Relaxed structures: Pm-3m LiTl(110) on P-62m Pd2Si(10-10)

4 cells of LiTl(110) on 3 of Pd2Si(10-10), with [001] along [0001]; the film is strained by +1.8% and +0.0% in the plane and −0.6% along its normal. The learned potential PET-MAD placed the film on the substrate, for up to three pairs of terminations. DFT then relaxed up to 6 Å on each side of the interface, with the rest of the substrate held and the rest of the film rigid, and the same atoms of each slab alone.

The interface (20 Li, 54 Pd, 27 Si and 20 Tl atoms), relaxed in r2SCAN+rVV10:
121
Lattice="3.4917 0 0 0 19.3968 0 0 0 40.32" pbc="T T F"
Pd 3.489 4.78 6.695
Pd 3.489 11.245 6.695
Pd 3.489 17.711 6.695
Si 1.745 3.169 6.955
Si 1.745 9.635 6.955
Si 1.745 16.101 6.955
Pd 1.743 0.768 7.17
Pd 1.743 7.233 7.17
Pd 1.743 13.699 7.17
Si 3.489 6.455 8.637
Si 3.489 12.921 8.637
Si 3.489 19.387 8.637
Pd 3.49 2.493 8.657
Pd 3.49 8.958 8.657
Pd 3.49 15.424 8.657
Pd 1.744 4.771 8.825
Pd 1.744 11.237 8.825
Pd 1.744 17.703 8.825
Pd 1.744 0.859 10.172
Pd 1.744 7.324 10.172
Pd 1.744 13.79 10.172
Si 1.753 3.208 10.596
Si 1.753 9.674 10.596
Si 1.753 16.139 10.596
Pd 3.491 5.247 10.964
Pd 3.491 11.713 10.964
Pd 3.491 18.179 10.964
Pd 0 1.961 12.088
Pd 0 8.427 12.088
Pd 0 14.892 12.088
Si 1.746 0 12.424
Si 1.746 6.466 12.424
Si 1.746 12.931 12.424
Pd 1.746 4.089 12.808
Pd 1.746 10.555 12.808
Pd 1.746 17.02 12.808
Pd 1.746 1.52 14.291
Si 0 3.233 14.291
Pd 0 5.777 14.291
Pd 1.746 7.986 14.291
Si 0 9.698 14.291
Pd 0 12.242 14.291
Pd 1.746 14.452 14.291
Si 0 16.164 14.291
Pd 0 18.708 14.291
Pd 1.746 4.089 15.774
Pd 1.746 10.555 15.774
Pd 1.746 17.02 15.774
Si 1.746 0 16.157
Si 1.746 6.466 16.157
Si 1.746 12.931 16.157
Pd 0 1.961 16.494
Pd 0 8.427 16.494
Pd 0 14.892 16.494
Pd 0.026 5.303 17.588
Pd 3.473 11.75 17.609
Pd 3.483 18.19 17.643
Si 1.768 3.2 17.969
Si 1.737 9.692 17.981
Si 1.718 16.175 17.995
Pd 1.751 0.855 18.445
Pd 1.77 7.35 18.427
Pd 1.718 13.813 18.424
Pd 1.811 4.785 19.731
Pd 1.707 11.234 19.771
Pd 1.709 17.72 19.819
Pd 0.04 2.519 19.88
Si 0.058 6.472 19.913
Pd 0.005 8.983 19.885
Si 3.449 12.916 19.899
Pd 3.447 15.45 19.89
Si 3.475 0.003 19.994
Pd 1.683 13.678 21.43
Pd 1.74 0.799 21.518
Pd 1.821 7.26 21.467
Si 1.859 3.218 21.575
Si 1.67 16.058 21.599
Si 1.675 9.643 21.655
Pd 0.121 4.843 21.921
Pd 3.413 11.27 21.955
Pd 3.397 17.709 22.009
Li 3.35 14.766 23.286
Tl 0.364 2.354 23.767
Tl 0.316 7.032 23.79
Li 2.079 4.688 23.977
Tl 1.547 12.32 23.957
Li 2.719 19.388 23.973
Li 2.882 9.674 24.081
Tl 1.367 17.041 24.293
Li 2.742 2.443 26.374
Li 2.739 7.298 26.404
Li 2.952 12.13 26.415
Tl 1.235 14.556 26.351
Tl 1.071 0.013 26.545
Tl 0.933 4.899 26.54
Tl 1.083 9.694 26.501
Li 2.924 16.977 26.577
Li 2.828 0.021 28.889
Tl 1.083 2.445 28.889
Li 2.828 4.87 28.889
Tl 1.083 7.294 28.889
Li 2.828 9.719 28.889
Tl 1.083 12.143 28.889
Li 2.828 14.568 28.889
Tl 1.083 16.993 28.889
Li 2.822 2.449 31.171
Li 2.822 7.298 31.171
Li 2.822 12.147 31.171
Li 2.822 16.996 31.171
Tl 1.073 0.024 31.355
Tl 1.073 4.874 31.355
Tl 1.073 9.723 31.355
Tl 1.073 14.572 31.355
Tl 1.071 2.446 33.6
Tl 1.071 7.295 33.6
Tl 1.071 12.145 33.6
Tl 1.071 16.994 33.6
Li 2.816 0.021 33.713
Li 2.816 4.87 33.713
Li 2.816 9.72 33.713
Li 2.816 14.569 33.713

The strained slab of Pm-3m LiTl(110) alone (20 Li and 20 Tl atoms), relaxed in r2SCAN+rVV10:
40
Lattice="3.4917 0 0 0 19.3968 0 0 0 23.04" pbc="T T F"
Li 2.834 0.028 6.662
Tl 1.088 2.452 6.704
Li 2.834 4.877 6.663
Tl 1.089 7.302 6.702
Li 2.834 9.726 6.661
Tl 1.087 12.151 6.702
Li 2.833 14.575 6.663
Tl 1.089 17.001 6.703
Tl 1.089 0.027 9.098
Tl 1.089 4.877 9.097
Tl 1.089 9.726 9.097
Tl 1.088 14.575 9.097
Li 2.836 2.453 9.175
Li 2.836 7.301 9.175
Li 2.835 12.15 9.175
Li 2.835 16.999 9.175
Li 2.838 0.025 11.527
Tl 1.092 2.449 11.527
Li 2.838 4.874 11.527
Tl 1.092 7.298 11.527
Li 2.838 9.723 11.527
Tl 1.092 12.148 11.527
Li 2.838 14.572 11.527
Tl 1.092 16.997 11.527
Li 2.832 2.453 13.809
Li 2.832 7.302 13.809
Li 2.832 12.151 13.809
Li 2.832 17 13.809
Tl 1.083 0.029 13.993
Tl 1.083 4.878 13.993
Tl 1.083 9.727 13.993
Tl 1.083 14.576 13.993
Tl 1.08 2.45 16.238
Tl 1.08 7.3 16.238
Tl 1.08 12.149 16.238
Tl 1.08 16.998 16.238
Li 2.826 0.025 16.351
Li 2.826 4.875 16.351
Li 2.826 9.724 16.351
Li 2.826 14.573 16.351

The interface (20 Li, 54 Pd, 27 Si and 20 Tl atoms), relaxed in r2SCAN+rVV10:
121
Lattice="3.4917 0 0 0 19.3968 0 0 0 40.32" pbc="T T F"
Pd 1.746 1.715 6.733
Pd 1.746 8.18 6.733
Pd 1.746 14.646 6.733
Si 0.001 3.35 6.795
Si 0.001 9.816 6.795
Si 0.001 16.281 6.795
Pd 0.002 5.903 7.057
Pd 0.002 12.369 7.057
Pd 0.002 18.834 7.057
Pd 1.746 4.128 8.234
Pd 1.746 10.594 8.234
Pd 1.746 17.06 8.234
Si 1.748 0.089 8.568
Si 1.748 6.555 8.568
Si 1.748 13.021 8.568
Pd 3.491 2.016 8.982
Pd 3.491 8.481 8.982
Pd 3.491 14.947 8.982
Pd 0 5.158 10.163
Pd 0 11.624 10.163
Pd 0 18.089 10.163
Si 1.749 3.237 10.482
Si 1.749 9.702 10.482
Si 1.749 16.168 10.482
Pd 1.746 0.843 10.838
Pd 1.746 7.308 10.838
Pd 1.746 13.774 10.838
Si 0 0 12.329
Pd 0 2.544 12.329
Pd 1.746 4.753 12.329
Si 0 6.466 12.329
Pd 0 9.009 12.329
Pd 1.746 11.219 12.329
Si 0 12.931 12.329
Pd 0 15.475 12.329
Pd 1.746 17.684 12.329
Pd 1.746 0.856 13.811
Pd 1.746 7.322 13.811
Pd 1.746 13.787 13.811
Si 1.746 3.233 14.195
Si 1.746 9.698 14.195
Si 1.746 16.164 14.195
Pd 0 5.194 14.531
Pd 0 11.659 14.531
Pd 0 18.125 14.531
Pd 0 1.961 15.725
Pd 0 8.427 15.725
Pd 0 14.892 15.725
Si 1.746 0 16.061
Si 1.746 6.466 16.061
Si 1.746 12.931 16.061
Pd 1.746 4.089 16.445
Pd 1.746 10.555 16.445
Pd 1.746 17.02 16.445
Pd 1.746 1.538 17.918
Si 3.491 3.249 17.911
Pd 3.491 5.789 17.866
Pd 1.745 7.972 17.949
Si 0.001 9.676 17.91
Pd 0.003 12.251 17.892
Pd 1.75 14.455 17.918
Si 0.003 16.161 17.904
Pd 0.001 18.724 17.912
Pd 1.742 4.11 19.388
Pd 1.75 10.569 19.36
Pd 1.75 17.043 19.371
Si 1.748 12.906 19.772
Si 1.748 19.372 19.771
Si 1.742 6.484 19.904
Pd 0.002 1.876 20.103
Pd 3.488 8.4 20.125
Pd 0.011 14.868 20.096
Pd 3.479 5.22 21.348
Si 1.742 3.053 21.48
Pd 0.018 11.48 21.48
Si 1.751 16.034 21.54
Si 1.764 9.766 21.584
Pd 0.006 17.689 21.579
Pd 1.759 0.686 22.015
Pd 1.77 13.724 21.985
Pd 1.733 7.451 22.126
Li 3.474 2.369 23.361
Tl 1.7 4.64 23.703
Li 1.792 11.677 23.723
Li 3.438 6.651 23.918
Tl 0.043 9.302 23.855
Li 1.806 16.764 23.974
Tl 0.044 19.08 24.021
Tl 0.039 14.207 24.066
Li 1.861 9.408 26.276
Tl 0.142 2.199 26.382
Li 1.897 4.649 26.429
Tl 0.096 11.836 26.379
Li 1.831 14.285 26.418
Tl 0.087 16.721 26.389
Li 1.846 19.178 26.403
Tl 0.148 7.051 26.623
Li 1.865 2.189 28.848
Tl 0.119 4.614 28.848
Li 1.865 7.038 28.848
Tl 0.119 9.463 28.848
Li 1.865 11.888 28.848
Tl 0.119 14.312 28.848
Li 1.865 16.737 28.848
Tl 0.119 19.162 28.848
Li 1.859 4.617 31.131
Li 1.859 9.467 31.131
Li 1.859 14.316 31.131
Li 1.859 19.165 31.131
Tl 0.11 2.193 31.315
Tl 0.11 7.042 31.315
Tl 0.11 11.892 31.315
Tl 0.11 16.741 31.315
Tl 0.107 4.615 33.56
Tl 0.107 9.464 33.56
Tl 0.107 14.313 33.56
Tl 0.107 19.163 33.56
Li 1.853 2.19 33.673
Li 1.853 7.039 33.673
Li 1.853 11.888 33.673
Li 1.853 16.737 33.673

The interface (20 Li, 54 Pd, 27 Si and 20 Tl atoms), relaxed in r2SCAN+rVV10:
121
Lattice="3.4917 0 0 0 19.3968 0 0 0 40.32" pbc="T T F"
Pd 1.741 4.073 6.617
Pd 1.741 10.538 6.617
Pd 1.741 17.004 6.617
Si 1.747 6.448 7.036
Si 1.747 12.914 7.036
Si 1.747 19.379 7.036
Pd 3.491 1.794 7.285
Pd 3.491 8.26 7.285
Pd 3.491 14.726 7.285
Pd 3.491 5.278 8.451
Pd 3.491 11.744 8.451
Pd 3.491 18.21 8.451
Si 1.752 3.245 8.753
Si 1.752 9.711 8.753
Si 1.752 16.176 8.753
Pd 1.745 0.9 9.27
Pd 1.745 7.366 9.27
Pd 1.745 13.831 9.27
Pd 1.746 4.751 10.639
Pd 1.746 11.217 10.639
Pd 1.746 17.683 10.639
Pd 0 2.581 10.722
Si 0 6.459 10.698
Pd 0 9.047 10.722
Si 0 12.924 10.698
Pd 0 15.512 10.722
Si 0 19.39 10.698
Pd 1.746 0.856 12.147
Pd 1.746 7.322 12.147
Pd 1.746 13.787 12.147
Si 1.746 3.233 12.53
Si 1.746 9.698 12.53
Si 1.746 16.164 12.53
Pd 0 5.194 12.867
Pd 0 11.659 12.867
Pd 0 18.125 12.867
Pd 0 1.961 14.06
Pd 0 8.427 14.06
Pd 0 14.892 14.06
Si 1.746 0 14.397
Si 1.746 6.466 14.397
Si 1.746 12.931 14.397
Pd 1.746 4.089 14.78
Pd 1.746 10.555 14.78
Pd 1.746 17.02 14.78
Pd 1.746 1.52 16.263
Si 0 3.233 16.263
Pd 0 5.777 16.263
Pd 1.746 7.986 16.263
Si 0 9.698 16.263
Pd 0 12.242 16.263
Pd 1.746 14.452 16.263
Si 0 16.164 16.263
Pd 0 18.708 16.263
Pd 1.745 4.11 17.73
Pd 1.745 17.016 17.711
Pd 1.745 10.526 17.775
Si 1.746 12.896 18.09
Si 1.747 19.365 18.057
Si 1.745 6.48 18.154
Pd 3.491 14.909 18.441
Pd 3.491 1.994 18.454
Pd 3.491 8.388 18.5
Pd 3.491 5.171 19.678
Pd 3.49 11.604 19.717
Pd 3.49 18.024 19.678
Si 1.745 3.254 19.969
Si 1.744 16.236 19.985
Si 1.744 9.75 20.102
Pd 1.744 0.775 20.251
Pd 1.744 13.812 20.287
Pd 1.744 7.301 20.436
Pd 3.49 2.481 21.501
Pd 3.49 15.581 21.566
Si 3.49 0.043 21.748
Pd 3.49 9.113 21.668
Si 3.49 13.13 21.739
Pd 1.744 4.774 21.945
Si 3.49 6.46 21.902
Pd 1.744 11.457 21.993
Pd 1.744 17.813 21.97
Li 1.742 14.58 23.445
Li 1.742 0.907 23.58
Tl 3.481 3.429 24.038
Li 1.735 9.928 23.998
Tl 3.488 17.266 24.094
Li 1.733 5.687 24.348
Tl 3.479 7.837 24.329
Tl 3.485 12.236 24.314
Tl 3.483 0.54 26.322
Li 1.736 2.955 26.428
Tl 3.483 14.969 26.373
Li 1.738 17.464 26.472
Li 1.736 7.737 26.579
Li 1.737 12.545 26.565
Tl 3.481 5.343 26.669
Tl 3.483 10.116 26.651
Li 1.737 0.471 28.944
Tl 3.483 2.896 28.944
Li 1.737 5.32 28.944
Tl 3.483 7.745 28.944
Li 1.737 10.169 28.944
Tl 3.483 12.594 28.944
Li 1.737 15.018 28.944
Tl 3.483 17.443 28.944
Li 1.731 2.899 31.227
Li 1.731 7.748 31.227
Li 1.731 12.598 31.227
Li 1.731 17.447 31.227
Tl 3.474 0.475 31.411
Tl 3.474 5.324 31.411
Tl 3.474 10.173 31.411
Tl 3.474 15.022 31.411
Tl 3.472 2.897 33.656
Tl 3.472 7.746 33.656
Tl 3.472 12.595 33.656
Tl 3.472 17.444 33.656
Li 1.725 0.471 33.769
Li 1.725 5.321 33.769
Li 1.725 10.17 33.769
Li 1.725 15.019 33.769
